Relaxed point defects in Si3N4 (P63/m)

Each is one defect in a periodic cell, named by the atoms that it adds and removes. Nearby atoms may have rearranged, and its site needn't be the most stable one. Unless it was free, the lattice is the bulk crystal's, which may come from another functional.

Te in place of one Si atom (N48Si35Te, charge +2), loosely relaxed in r2SCAN:
84
Lattice="3.8028 -6.5866 5.8114 -7.6056 0 5.8114 -3.8028 -6.5866 -5.8114" pbc="T T T"
N -2.767 -8.779 -2.176
N -2.417 -4.591 -2.174
N -6.224 -6.409 -2.15
Si -3.996 -3.914 -2.079
N -1.079 -11.086 -0.875
Si -3.588 -9.28 -0.739
N -5.149 -8.55 -0.711
N -9.007 -6.794 -0.73
N -1.452 -6.761 -0.736
Si -6.219 -5.45 -0.704
Si -1.582 -5.03 -0.712
N -4.818 -4.429 -0.683
N -1.375 -1.967 -0.739
Te -0.293 -10.455 0.728
N -2.689 -8.86 0.729
N -7.596 -8.781 0.734
N 0.032 -8.593 0.723
Si -6.007 -8.108 0.73
Si -8.977 -7.742 0.725
Si -1.446 -7.632 0.729
N -6.197 -6.39 0.739
N -2.417 -4.59 0.737
N -3.796 -2.199 0.715
Si -2.2 -1.542 0.725
Si -4.009 -3.911 0.758
Si -2.538 -12.099 2.211
Si -5.42 -11.667 2.157
N -3.831 -10.987 2.173
Si -3.592 -9.279 2.194
N -5.158 -8.552 2.178
N -9.011 -6.795 2.187
N -1.453 -6.762 2.194
Si -6.207 -5.439 2.183
Si 1.371 -5.415 2.167
Si -9.144 -5.082 2.231
Si -1.594 -5.03 2.194
N -7.584 -4.39 2.184
N -4.819 -4.411 2.189
N 0.002 -4.38 2.186
Si -7.369 -2.675 2.181
Si 0.22 -2.665 2.174
N -1.364 -1.963 2.183
N -1.078 -11.096 2.327
Si -7.796 -10.488 3.532
N -6.232 -11.205 3.622
N -2.768 -8.783 3.63
N -0.009 -8.801 3.589
Si -5.997 -8.097 3.632
Si 1.595 -8.126 3.615
Si -8.992 -7.739 3.637
Si -1.388 -7.739 3.63
N -6.201 -6.383 3.635
N 1.366 -6.406 3.596
N -2.43 -4.596 3.64
Si -4.015 -3.906 3.63
N -6.576 -2.168 3.63
N -3.792 -2.199 3.632
Si -2.2 -1.543 3.644
Si -5.169 -1.162 3.629
N -7.599 -8.787 3.668
Si -5.347 -11.675 5.033
N -3.785 -10.98 5.078
Si -3.57 -9.267 5.086
N -5.157 -8.559 5.081
N -1.388 -6.795 5.081
Si 1.265 -5.509 5.052
Si -6.221 -5.407 5.066
Si -1.622 -5.073 5.082
N -7.6 -4.376 5.084
N -4.828 -4.395 5.067
N -0.027 -4.401 5.092
Si -7.384 -2.659 5.082
N -6.155 -11.219 6.538
N -2.774 -8.762 6.536
Si -5.901 -8.022 6.53
Si -1.372 -7.747 6.536
N 1.411 -6.386 6.535
N -6.174 -6.343 6.523
N -2.451 -4.629 6.53
Si -4.022 -3.905 6.505
N -6.582 -2.162 6.536
N -5.16 -8.561 7.979
N -1.383 -6.793 7.987
N -4.829 -4.406 7.953

Te in place of one Si atom (N48Si35Te), loosely relaxed in r2SCAN:
84
Lattice="3.8028 -6.5866 5.8114 -7.6056 0 5.8114 -3.8028 -6.5866 -5.8114" pbc="T T T"
N -2.787 -8.764 -2.172
N -2.377 -4.578 -2.205
N -6.306 -6.405 -2.137
N -1.065 -11.186 -0.783
Si -3.604 -9.225 -0.712
N -5.193 -8.535 -0.726
N -9.009 -6.77 -0.722
N -1.457 -6.769 -0.729
Si -6.179 -5.429 -0.712
Si -1.583 -5.06 -0.726
N -4.764 -4.447 -0.747
N -1.369 -1.918 -0.73
Te -0.146 -12.108 0.72
N -7.604 -8.771 0.726
N -2.813 -8.732 0.727
N -0.001 -8.708 0.732
Si -6.015 -8.093 0.736
Si -1.332 -7.772 0.728
Si -8.966 -7.732 0.735
N -6.187 -6.37 0.738
N -2.4 -4.563 0.721
Si -3.995 -3.91 0.711
N -3.818 -2.187 0.72
Si -2.237 -1.539 0.719
Si -2.579 -12.033 2.247
Si -5.441 -11.633 2.183
N -1.048 -11.199 2.242
N -3.861 -10.935 2.19
Si -3.605 -9.214 2.171
N -5.199 -8.544 2.19
N -9.011 -6.777 2.193
N -1.461 -6.769 2.179
Si -6.17 -5.427 2.19
Si 1.378 -5.429 2.153
Si -1.595 -5.063 2.176
Si -9.063 -5.033 2.215
N -7.515 -4.353 2.197
N -4.783 -4.412 2.166
N -0.004 -4.376 2.178
Si 0.214 -2.669 2.182
Si -7.385 -2.626 2.179
N -1.366 -1.916 2.174
Si -0.179 -10.514 3.592
N -7.62 -8.783 3.641
N -2.775 -8.753 3.62
N -0.018 -8.806 3.636
Si 1.57 -8.124 3.595
Si -1.375 -7.729 3.605
N -6.19 -6.373 3.637
N 1.289 -6.413 3.585
N -2.434 -4.585 3.628
Si -4.016 -3.898 3.627
N -3.814 -2.189 3.614
N -6.585 -2.137 3.64
Si -2.23 -1.523 3.64
Si -5.179 -1.137 3.632
N -6.218 -11.19 3.667
Si -7.813 -10.494 3.675
Si -6.024 -8.104 3.657
Si -8.993 -7.734 3.661
Si 1.217 -5.456 5.009
Si -5.267 -11.613 5.061
N -3.716 -10.938 5.075
Si -3.583 -9.212 5.08
N -5.166 -8.552 5.084
N -1.401 -6.773 5.076
Si -6.214 -5.419 5.09
Si -1.64 -5.053 5.082
N -7.6 -4.372 5.081
N -4.828 -4.374 5.076
N -0.062 -4.353 5.082
Si -7.392 -2.66 5.085
N -6.028 -11.149 6.544
N -2.776 -8.729 6.536
Si -6.087 -8.123 6.533
Si -1.386 -7.719 6.53
N 1.321 -6.361 6.537
N -6.123 -6.345 6.525
N -2.464 -4.615 6.541
Si -4.041 -3.899 6.549
N -6.573 -2.165 6.542
N -5.162 -8.542 7.986
N -1.399 -6.767 7.989
N -4.822 -4.399 8.021

Te in place of one Si atom (N48Si35Te, charge -2), loosely relaxed in r2SCAN:
84
Lattice="3.8028 -6.5866 5.8114 -7.6056 0 5.8114 -3.8028 -6.5866 -5.8114" pbc="T T T"
N -2.784 -8.753 -2.181
N -6.217 -6.406 -2.178
N -2.447 -4.587 -2.223
Si -1.623 -5.051 -0.751
N -1.103 -11.089 -0.738
Si -3.595 -9.225 -0.712
N -5.189 -8.548 -0.737
N -8.835 -6.803 -0.749
N -1.456 -6.762 -0.743
Si -6.152 -5.424 -0.746
N -4.751 -4.439 -0.691
N -1.391 -1.969 -0.719
Te -0.044 -12.388 0.511
N -7.569 -8.795 0.732
N -2.827 -8.696 0.716
N 0.008 -8.669 0.733
Si -5.98 -8.102 0.743
Si -1.337 -7.767 0.726
Si -8.913 -7.741 0.717
N -6.172 -6.374 0.73
N -2.4 -4.572 0.731
Si -3.995 -3.919 0.735
N -3.828 -2.197 0.749
Si -2.256 -1.529 0.721
Si -2.49 -11.945 2.232
Si -5.465 -11.66 2.178
N -3.916 -10.982 2.151
Si -3.529 -9.295 2.182
N -5.168 -8.566 2.191
N -8.973 -6.788 2.176
N -1.447 -6.763 2.184
Si -6.196 -5.433 2.184
Si 1.394 -5.424 2.172
Si -1.586 -5.064 2.176
Si -9.133 -5.035 2.189
N -7.548 -4.362 2.209
N -4.799 -4.42 2.186
N 0.006 -4.376 2.175
Si 0.222 -2.667 2.176
Si -7.396 -2.638 2.19
N -1.371 -1.956 2.158
N -1.383 -10.745 2.4
Si -0.278 -10.461 3.578
N -7.609 -8.786 3.638
N -2.83 -8.656 3.65
Si -6.004 -8.123 3.648
Si 1.564 -8.108 3.621
Si -8.976 -7.734 3.648
Si -1.387 -7.718 3.621
N -6.188 -6.383 3.637
N 1.324 -6.39 3.608
N -2.437 -4.607 3.631
Si -4.013 -3.911 3.633
N -3.793 -2.211 3.599
Si -2.214 -1.517 3.625
Si -5.153 -1.158 3.627
N -6.232 -11.218 3.66
Si -7.823 -10.503 3.716
N -0.014 -8.754 3.697
N -6.579 -2.145 3.651
Si -5.254 -11.65 5.04
N -3.699 -10.941 5.026
Si 1.254 -5.42 5.046
Si -3.59 -9.215 5.08
N -5.174 -8.557 5.099
N -1.41 -6.771 5.094
Si -6.225 -5.422 5.088
Si -1.634 -5.058 5.088
N -7.617 -4.379 5.077
N -4.841 -4.367 5.079
N -0.068 -4.349 5.071
Si -7.397 -2.664 5.088
N -6.002 -11.209 6.493
N -2.787 -8.743 6.546
Si -6.08 -8.115 6.542
Si -1.392 -7.731 6.536
N 1.298 -6.372 6.53
N -6.102 -6.331 6.533
N -2.492 -4.656 6.532
N -6.546 -2.175 6.535
Si -4.041 -3.908 6.559
N -5.164 -8.529 8.005
N -1.432 -6.795 7.993
N -4.824 -4.385 8.029

Te in place of one Si atom (N48Si35Te, charge -4), loosely relaxed in r2SCAN:
84
Lattice="3.8028 -6.5866 5.8114 -7.6056 0 5.8114 -3.8028 -6.5866 -5.8114" pbc="T T T"
N -2.821 -8.593 -2.259
N -6.176 -6.426 -2.167
N -2.473 -4.577 -2.226
N -1.586 -10.561 -1.006
Si -3.321 -9.405 -0.756
N -8.843 -6.774 -0.773
Si -1.636 -5.052 -0.75
N -5.109 -8.62 -0.741
N -1.429 -6.753 -0.731
Si -6.16 -5.433 -0.744
N -4.76 -4.431 -0.692
N -1.389 -1.99 -0.702
Te -0.02 -12.54 0.707
N -7.569 -8.745 0.7
N -2.799 -8.68 0.736
Si -5.914 -8.143 0.718
Si -1.325 -7.763 0.74
Si -8.966 -7.688 0.719
N -6.129 -6.384 0.727
N -2.404 -4.583 0.74
Si -4 -3.927 0.735
N -3.845 -2.213 0.745
Si -2.273 -1.533 0.736
N 0.026 -8.659 0.763
N -1.396 -2.015 2.148
Si -2.51 -11.986 2.229
N -3.963 -11.031 2.192
Si -3.403 -9.386 2.201
N -5.124 -8.597 2.191
N -8.833 -6.75 2.194
N -1.421 -6.751 2.202
Si -6.192 -5.445 2.181
Si 1.426 -5.394 2.205
Si -1.575 -5.051 2.197
Si -9.119 -5.032 2.193
N -7.532 -4.355 2.227
N -4.802 -4.412 2.182
N 0.015 -4.368 2.215
Si -7.384 -2.638 2.204
Si 0.231 -2.647 2.164
N -1.575 -10.627 2.488
Si -0.318 -10.429 3.573
N -7.577 -8.723 3.612
Si -5.965 -8.118 3.619
Si 1.583 -8.096 3.638
Si -8.951 -7.691 3.63
Si -1.399 -7.697 3.645
N -6.137 -6.373 3.645
N 1.431 -6.379 3.64
N -2.455 -4.625 3.638
Si -4.015 -3.902 3.627
N -3.778 -2.203 3.597
Si -5.143 -1.151 3.632
N -6.334 -11.207 3.693
Si -7.93 -10.399 3.711
N -0.011 -8.728 3.701
N -2.844 -8.616 3.683
N -6.571 -2.151 3.665
Si -2.155 -1.554 3.661
Si -5.305 -11.627 5.049
N -3.718 -10.94 5.035
Si -3.594 -9.211 5.094
N -5.173 -8.546 5.108
N -1.459 -6.779 5.114
Si -6.214 -5.418 5.094
Si 1.347 -5.382 5.09
Si -1.663 -5.063 5.118
N -7.628 -4.393 5.072
N -4.846 -4.351 5.064
N -0.113 -4.438 5.126
Si -7.385 -2.681 5.101
N -5.999 -11.213 6.523
Si -1.394 -7.727 6.548
N -2.539 -4.66 6.545
Si -4.058 -3.85 6.538
N -6.481 -2.296 6.524
N -2.788 -8.75 6.56
Si -6.068 -8.101 6.553
N 1.188 -6.413 6.56
N -6.091 -6.315 6.552
N -5.152 -8.531 8.017
N -1.484 -6.798 8.004
Si -1.731 -5.065 8.017
N -4.819 -4.343 7.985

Te in place of one Si atom (N48Si35Te, charge -3, atomic moments summing to 0.7 μB), loosely relaxed in r2SCAN:
84
Lattice="3.8028 -6.5866 5.8114 -7.6056 0 5.8114 -3.8028 -6.5866 -5.8114" pbc="T T T"
N -2.828 -8.635 -2.225
N -6.246 -6.412 -2.159
N -2.419 -4.586 -2.195
N -1.465 -10.671 -0.947
Si -3.468 -9.324 -0.734
N -5.143 -8.574 -0.737
N -8.884 -6.781 -0.744
N -1.438 -6.763 -0.723
Si -6.173 -5.427 -0.735
Si -1.608 -5.059 -0.728
N -4.767 -4.432 -0.702
N -1.384 -1.962 -0.703
Te 0.003 -12.531 0.725
N -7.567 -8.767 0.7
N -2.822 -8.688 0.741
Si -5.963 -8.105 0.715
Si -1.327 -7.774 0.74
Si -8.934 -7.715 0.735
N -6.156 -6.37 0.732
N -2.405 -4.58 0.741
Si -4 -3.917 0.729
N -3.84 -2.197 0.74
Si -2.272 -1.515 0.731
N 0.029 -8.657 0.752
Si -2.508 -11.964 2.233
Si -5.489 -11.639 2.206
N -3.917 -10.963 2.199
Si -3.576 -9.261 2.173
N -5.176 -8.545 2.193
N -8.846 -6.771 2.202
N -1.442 -6.764 2.199
Si -6.191 -5.432 2.19
Si 1.418 -5.397 2.197
Si -1.582 -5.06 2.193
Si -9.106 -5.044 2.212
N -7.53 -4.353 2.229
N -4.801 -4.407 2.179
N 0.008 -4.368 2.205
Si -7.387 -2.636 2.199
Si 0.215 -2.649 2.176
N -1.402 -1.992 2.154
N -1.273 -10.875 2.345
Si -0.253 -10.486 3.575
N -7.59 -8.741 3.617
N -2.809 -8.709 3.639
Si -6.006 -8.098 3.649
Si 1.574 -8.099 3.63
Si -8.965 -7.714 3.648
Si -1.386 -7.731 3.626
N 1.378 -6.387 3.627
N -2.457 -4.621 3.634
Si -4.016 -3.898 3.626
N -3.792 -2.198 3.604
Si -2.189 -1.53 3.645
Si -5.152 -1.144 3.637
N -6.294 -11.2 3.683
Si -7.908 -10.433 3.711
N -0.007 -8.767 3.69
N -6.152 -6.362 3.652
N -6.575 -2.143 3.659
Si -5.313 -11.625 5.064
N -3.73 -10.945 5.053
Si -3.59 -9.224 5.084
N -5.16 -8.533 5.098
N -1.457 -6.792 5.094
Si -6.208 -5.41 5.103
Si 1.305 -5.364 5.054
Si -1.665 -5.074 5.102
N -7.611 -4.38 5.092
N -4.836 -4.353 5.068
N -0.123 -4.401 5.107
Si -7.39 -2.667 5.098
N -6.012 -11.213 6.547
Si -1.399 -7.725 6.544
N 1.249 -6.371 6.55
N -6.087 -6.316 6.549
N -2.506 -4.655 6.548
Si -4.04 -3.878 6.541
N -6.519 -2.224 6.536
N -2.786 -8.749 6.551
Si -6.066 -8.096 6.553
N -5.152 -8.526 8.014
N -1.447 -6.782 8.001
N -4.817 -4.353 7.984

Te in place of one Si atom (N48Si35Te, charge -1, atomic moments summing to 0.6 μB), loosely relaxed in r2SCAN:
84
Lattice="3.8028 -6.5866 5.8114 -7.6056 0 5.8114 -3.8028 -6.5866 -5.8114" pbc="T T T"
N -2.794 -8.745 -2.181
N -6.285 -6.404 -2.157
N -2.392 -4.589 -2.209
N -1.129 -11.071 -0.769
N -4.768 -4.443 -0.751
Si -3.595 -9.238 -0.717
N -5.188 -8.54 -0.734
N -8.958 -6.788 -0.724
N -1.453 -6.77 -0.732
Si -6.179 -5.433 -0.726
Si -1.592 -5.062 -0.734
N -1.379 -1.941 -0.729
N -7.586 -8.787 0.719
N -2.821 -8.722 0.725
N 0.012 -8.681 0.737
Si -6.003 -8.098 0.731
Si -1.332 -7.774 0.728
Si -8.937 -7.741 0.736
N -6.176 -6.373 0.732
N -2.404 -4.573 0.72
Si -3.999 -3.916 0.702
N -3.825 -2.194 0.718
Si -2.247 -1.537 0.716
Te -0.072 -12.296 0.764
Si -2.549 -12.003 2.229
Si -5.453 -11.643 2.191
N -1.1 -11.101 2.21
N -3.878 -10.946 2.187
Si -3.6 -9.23 2.168
N -5.193 -8.546 2.189
N -8.935 -6.794 2.196
N -1.464 -6.77 2.181
Si -6.175 -5.433 2.188
Si 1.39 -5.425 2.164
Si -9.074 -5.051 2.212
Si -1.593 -5.065 2.175
N -7.518 -4.361 2.21
N -4.785 -4.416 2.162
N -0.001 -4.377 2.177
Si 0.215 -2.668 2.18
Si -7.386 -2.637 2.184
N -1.38 -1.949 2.165
Si -0.207 -10.518 3.555
N -7.61 -8.789 3.642
N -2.78 -8.754 3.621
N -0.017 -8.804 3.64
Si 1.566 -8.119 3.601
Si -1.376 -7.736 3.606
N -6.177 -6.376 3.639
N 1.301 -6.408 3.596
N -2.438 -4.598 3.628
Si -4.014 -3.902 3.623
N -3.807 -2.196 3.605
N -6.582 -2.142 3.644
Si -2.224 -1.521 3.631
Si -5.172 -1.145 3.632
N -6.236 -11.205 3.67
Si -7.843 -10.501 3.713
Si -6.022 -8.112 3.657
Si -8.976 -7.741 3.659
Si 1.261 -5.417 5.019
Si -5.287 -11.629 5.064
N -3.724 -10.951 5.064
Si -3.584 -9.228 5.078
N -5.16 -8.55 5.086
N -1.417 -6.784 5.077
Si -6.211 -5.419 5.091
Si -1.64 -5.064 5.083
N -7.602 -4.376 5.083
N -4.828 -4.371 5.072
N -0.074 -4.361 5.082
Si -7.393 -2.661 5.087
N -6.013 -11.184 6.548
N -2.779 -8.744 6.537
Si -6.077 -8.115 6.536
Si -1.391 -7.727 6.53
N 1.321 -6.367 6.536
N -6.105 -6.336 6.529
N -2.471 -4.636 6.541
N -6.562 -2.166 6.54
Si -4.037 -3.909 6.552
N -5.156 -8.538 7.992
N -1.411 -6.779 7.99
N -4.82 -4.39 8.018

Te in place of one Si atom (N48Si35Te, charge +1, atomic moments summing to 0.8 μB), loosely relaxed in r2SCAN:
84
Lattice="3.8028 -6.5866 5.8114 -7.6056 0 5.8114 -3.8028 -6.5866 -5.8114" pbc="T T T"
N -2.766 -8.764 -2.174
N -2.379 -4.568 -2.152
N -6.288 -6.433 -2.118
Si -3.985 -3.95 -2.04
N -1.029 -11.213 -1.027
Si -3.581 -9.27 -0.734
N -5.153 -8.558 -0.711
N -9.02 -6.783 -0.731
N -1.431 -6.753 -0.738
Si -6.227 -5.452 -0.691
Si -1.558 -5.026 -0.707
N -1.372 -1.959 -0.74
N -4.81 -4.45 -0.635
Te -0.407 -10.482 0.731
N -7.598 -8.776 0.719
N -2.723 -8.792 0.728
N 0.044 -8.582 0.722
Si -6.006 -8.109 0.732
Si -8.979 -7.728 0.725
Si -1.412 -7.633 0.729
N -2.396 -4.584 0.745
N -3.788 -2.199 0.726
Si -2.195 -1.525 0.726
N -6.208 -6.395 0.753
Si -3.995 -3.916 0.776
Si -2.502 -12.102 2.24
Si -5.386 -11.654 2.151
N -3.796 -10.98 2.164
Si -3.585 -9.267 2.188
N -5.16 -8.555 2.18
N -9.012 -6.782 2.185
N -1.443 -6.761 2.2
Si -6.213 -5.439 2.189
Si 1.385 -5.421 2.155
Si -9.166 -5.059 2.213
Si -1.574 -5.033 2.198
N -7.585 -4.387 2.184
N -4.81 -4.425 2.199
N 0.018 -4.373 2.185
Si -7.37 -2.672 2.18
Si 0.226 -2.658 2.178
N -1.361 -1.954 2.189
N -1.017 -11.251 2.478
Si -7.78 -10.507 3.494
N -6.192 -11.175 3.6
N -7.601 -8.794 3.647
N -2.767 -8.777 3.63
N -0.015 -8.828 3.609
Si -6.001 -8.105 3.634
Si 1.583 -8.144 3.606
Si -8.982 -7.732 3.635
Si -1.375 -7.745 3.631
N -6.204 -6.386 3.637
N 1.314 -6.436 3.566
N -2.411 -4.589 3.639
Si -4.004 -3.913 3.628
N -6.573 -2.162 3.628
N -3.799 -2.208 3.628
Si -5.166 -1.151 3.629
Si -2.21 -1.549 3.651
Si -5.368 -11.651 5.05
Si 1.301 -5.51 5.018
N -3.786 -10.975 5.088
Si -3.57 -9.263 5.086
N -5.151 -8.551 5.079
N -1.386 -6.794 5.082
Si -6.207 -5.41 5.067
Si -1.594 -5.068 5.08
N -7.577 -4.367 5.093
N -4.809 -4.406 5.056
N -0.001 -4.397 5.085
Si -7.381 -2.649 5.081
N -6.183 -11.189 6.537
N -2.767 -8.76 6.537
Si -5.922 -8.034 6.527
Si -1.366 -7.745 6.536
N 1.415 -6.375 6.533
N -6.157 -6.341 6.514
N -2.421 -4.612 6.521
Si -4.003 -3.905 6.485
N -6.582 -2.151 6.537
N -4.813 -4.414 7.908
N -5.156 -8.56 7.976
N -1.382 -6.787 7.983

Te in place of one Si atom (N48Si35Te, charge +2), loosely relaxed in HSE06:
84
Lattice="3.8028 -6.5866 5.8114 -7.6056 0 5.8114 -3.8028 -6.5866 -5.8114" pbc="T T T"
N -2.77 -8.779 -2.174
N -6.221 -6.407 -2.152
N -2.42 -4.596 -2.179
Si -3.996 -3.909 -2.078
N -1.084 -11.081 -0.872
Si -3.592 -9.277 -0.735
N -5.154 -8.55 -0.711
N -9.008 -6.797 -0.729
N -1.447 -6.764 -0.734
Si -6.22 -5.451 -0.704
Si -1.584 -5.032 -0.714
N -4.819 -4.43 -0.684
N -1.372 -1.968 -0.735
Te -0.29 -10.452 0.726
N -2.695 -8.858 0.729
N -7.597 -8.781 0.736
N 0.036 -8.598 0.723
Si -6.008 -8.11 0.733
Si -8.977 -7.743 0.727
Si -1.447 -7.641 0.729
N -6.198 -6.39 0.74
N -2.42 -4.594 0.734
N -3.796 -2.196 0.715
Si -2.2 -1.545 0.727
Si -4.01 -3.908 0.757
Si -2.539 -12.1 2.209
Si -5.417 -11.665 2.157
N -3.829 -10.984 2.175
Si -3.593 -9.275 2.19
N -5.161 -8.552 2.181
N -9.012 -6.796 2.189
N -1.447 -6.765 2.191
Si -6.207 -5.439 2.184
Si 1.369 -5.415 2.168
Si -9.141 -5.084 2.23
Si -1.594 -5.032 2.192
N -7.584 -4.39 2.183
N -4.818 -4.412 2.189
N 0.001 -4.379 2.185
Si -7.366 -2.676 2.181
Si 0.221 -2.665 2.175
N -1.363 -1.964 2.184
N -1.081 -11.086 2.323
Si -7.796 -10.485 3.532
N -6.234 -11.206 3.623
N -2.769 -8.781 3.627
N -0.006 -8.797 3.587
Si -5.997 -8.097 3.633
Si 1.599 -8.127 3.62
Si -8.992 -7.742 3.639
Si -1.387 -7.738 3.63
N -6.201 -6.383 3.636
N 1.372 -6.407 3.597
N -2.431 -4.599 3.637
Si -4.016 -3.904 3.63
N -6.576 -2.167 3.629
N -3.794 -2.197 3.632
Si -2.201 -1.544 3.644
Si -5.169 -1.16 3.627
N -7.598 -8.786 3.672
Si -5.343 -11.678 5.029
N -3.785 -10.979 5.078
Si -3.567 -9.266 5.085
N -5.157 -8.56 5.082
N -1.391 -6.793 5.08
Si 1.262 -5.512 5.053
Si -6.222 -5.406 5.066
Si -1.62 -5.07 5.081
N -7.603 -4.376 5.082
N -4.827 -4.395 5.069
N -0.025 -4.398 5.09
Si -7.382 -2.661 5.081
N -6.158 -11.225 6.535
N -2.773 -8.761 6.535
Si -5.897 -8.02 6.531
Si -1.371 -7.745 6.534
N 1.414 -6.388 6.535
N -6.175 -6.342 6.524
N -2.448 -4.627 6.53
Si -4.021 -3.904 6.507
N -6.582 -2.163 6.536
N -5.159 -8.562 7.982
N -1.386 -6.792 7.985
N -4.83 -4.407 7.955

Te in place of one Si atom (N48Si35Te, charge +1, atomic moments summing to 0.7 μB), loosely relaxed in HSE06:
84
Lattice="3.8028 -6.5866 5.8114 -7.6056 0 5.8114 -3.8028 -6.5866 -5.8114" pbc="T T T"
N -2.768 -8.762 -2.174
N -2.383 -4.572 -2.153
N -6.283 -6.433 -2.119
Si -3.988 -3.948 -2.039
N -1.034 -11.204 -1.02
Si -3.584 -9.268 -0.735
N -5.157 -8.557 -0.709
N -9.021 -6.782 -0.729
N -1.428 -6.755 -0.735
Si -6.228 -5.45 -0.692
Si -1.557 -5.027 -0.708
N -1.369 -1.96 -0.739
N -4.811 -4.448 -0.633
Te -0.412 -10.486 0.727
N -7.599 -8.776 0.72
N -2.722 -8.799 0.727
N 0.045 -8.595 0.722
Si -6.007 -8.109 0.735
Si -8.977 -7.729 0.726
Si -1.411 -7.642 0.729
N -2.398 -4.588 0.743
N -3.787 -2.196 0.727
Si -2.194 -1.526 0.726
N -6.207 -6.393 0.751
Si -3.995 -3.912 0.778
Si -5.382 -11.653 2.149
Si -2.502 -12.101 2.24
N -3.793 -10.977 2.162
Si -3.585 -9.264 2.188
N -5.161 -8.555 2.181
N -9.013 -6.782 2.186
N -1.438 -6.762 2.196
Si -6.214 -5.44 2.19
Si 1.385 -5.419 2.156
Si -9.166 -5.06 2.214
Si -1.573 -5.033 2.196
N -7.586 -4.387 2.184
N -4.812 -4.426 2.2
N 0.019 -4.373 2.184
Si -7.368 -2.673 2.18
Si 0.224 -2.658 2.178
N -1.362 -1.954 2.189
N -1.021 -11.236 2.471
Si -7.783 -10.505 3.498
N -6.195 -11.178 3.596
N -7.601 -8.793 3.648
N -2.767 -8.772 3.629
N -0.014 -8.827 3.608
Si -6.002 -8.106 3.635
Si 1.584 -8.146 3.61
Si -8.981 -7.733 3.636
Si -1.372 -7.743 3.63
N -6.202 -6.387 3.638
N 1.323 -6.438 3.565
N -2.411 -4.592 3.638
Si -4.003 -3.912 3.627
N -6.573 -2.16 3.628
N -3.801 -2.207 3.628
Si -5.166 -1.149 3.629
Si -2.211 -1.551 3.651
Si -5.37 -11.651 5.045
Si 1.3 -5.512 5.017
N -3.79 -10.975 5.087
Si -3.568 -9.264 5.084
N -5.152 -8.552 5.08
N -1.387 -6.793 5.081
Si -6.208 -5.41 5.069
Si -1.59 -5.067 5.079
N -7.577 -4.368 5.093
N -4.808 -4.406 5.056
N 0.002 -4.395 5.084
Si -7.379 -2.651 5.081
N -6.189 -11.196 6.536
N -2.768 -8.758 6.535
Si -5.923 -8.036 6.529
Si -1.365 -7.743 6.535
N 1.419 -6.374 6.533
N -6.156 -6.343 6.516
N -2.421 -4.612 6.52
Si -4.003 -3.904 6.485
N -6.582 -2.151 6.537
N -4.811 -4.413 7.91
N -5.156 -8.561 7.978
N -1.383 -6.787 7.982

Te in place of one Si atom (N48Si35Te), loosely relaxed in HSE06:
84
Lattice="3.8028 -6.5866 5.8114 -7.6056 0 5.8114 -3.8028 -6.5866 -5.8114" pbc="T T T"
N -2.788 -8.763 -2.173
N -2.38 -4.582 -2.205
N -6.303 -6.405 -2.138
N -1.06 -11.193 -0.782
Si -3.603 -9.225 -0.711
N -5.193 -8.535 -0.725
N -9.016 -6.767 -0.721
N -1.456 -6.77 -0.728
Si -6.179 -5.429 -0.712
Si -1.584 -5.061 -0.725
N -4.765 -4.445 -0.747
N -1.369 -1.918 -0.731
Te -0.152 -12.107 0.72
N -7.605 -8.769 0.727
N -2.813 -8.733 0.727
N 0.002 -8.705 0.732
Si -6.016 -8.094 0.738
Si -1.331 -7.772 0.728
Si -8.968 -7.73 0.735
N -6.187 -6.37 0.738
N -2.402 -4.564 0.721
Si -3.996 -3.909 0.711
N -3.816 -2.186 0.72
Si -2.234 -1.541 0.719
Si -2.578 -12.036 2.244
Si -5.44 -11.631 2.181
N -1.042 -11.207 2.239
N -3.86 -10.936 2.191
Si -3.604 -9.214 2.171
N -5.199 -8.543 2.192
N -9.016 -6.775 2.193
N -1.46 -6.77 2.179
Si -6.172 -5.427 2.191
Si 1.378 -5.429 2.154
Si -1.595 -5.063 2.176
Si -9.064 -5.032 2.214
N -7.516 -4.353 2.197
N -4.785 -4.411 2.166
N -0.004 -4.377 2.178
Si 0.214 -2.67 2.182
Si -7.383 -2.626 2.179
N -1.366 -1.918 2.175
Si -0.181 -10.515 3.592
N -7.62 -8.783 3.642
N -2.772 -8.753 3.62
N -0.017 -8.808 3.636
Si 1.569 -8.126 3.595
Si -1.373 -7.728 3.606
N -6.191 -6.373 3.637
N 1.292 -6.414 3.585
N -2.436 -4.586 3.626
Si -4.017 -3.896 3.628
N -3.815 -2.187 3.614
N -6.584 -2.135 3.64
Si -2.23 -1.524 3.641
Si -5.179 -1.134 3.632
N -6.221 -11.193 3.665
Si -7.815 -10.493 3.675
Si -6.024 -8.105 3.66
Si -8.992 -7.733 3.66
Si 1.218 -5.459 5.011
Si -5.269 -11.612 5.059
N -3.717 -10.938 5.073
Si -3.581 -9.212 5.079
N -5.165 -8.549 5.086
N -1.398 -6.772 5.076
Si -6.215 -5.418 5.09
Si -1.639 -5.051 5.08
N -7.602 -4.372 5.08
N -4.83 -4.371 5.077
N -0.06 -4.354 5.081
Si -7.392 -2.66 5.083
N -6.037 -11.155 6.543
N -2.774 -8.729 6.535
Si -6.084 -8.12 6.534
Si -1.383 -7.718 6.53
N 1.331 -6.364 6.537
N -6.121 -6.343 6.525
N -2.465 -4.615 6.54
Si -4.042 -3.897 6.55
N -6.578 -2.161 6.541
N -5.16 -8.541 7.986
N -1.397 -6.765 7.989
N -4.823 -4.396 8.022
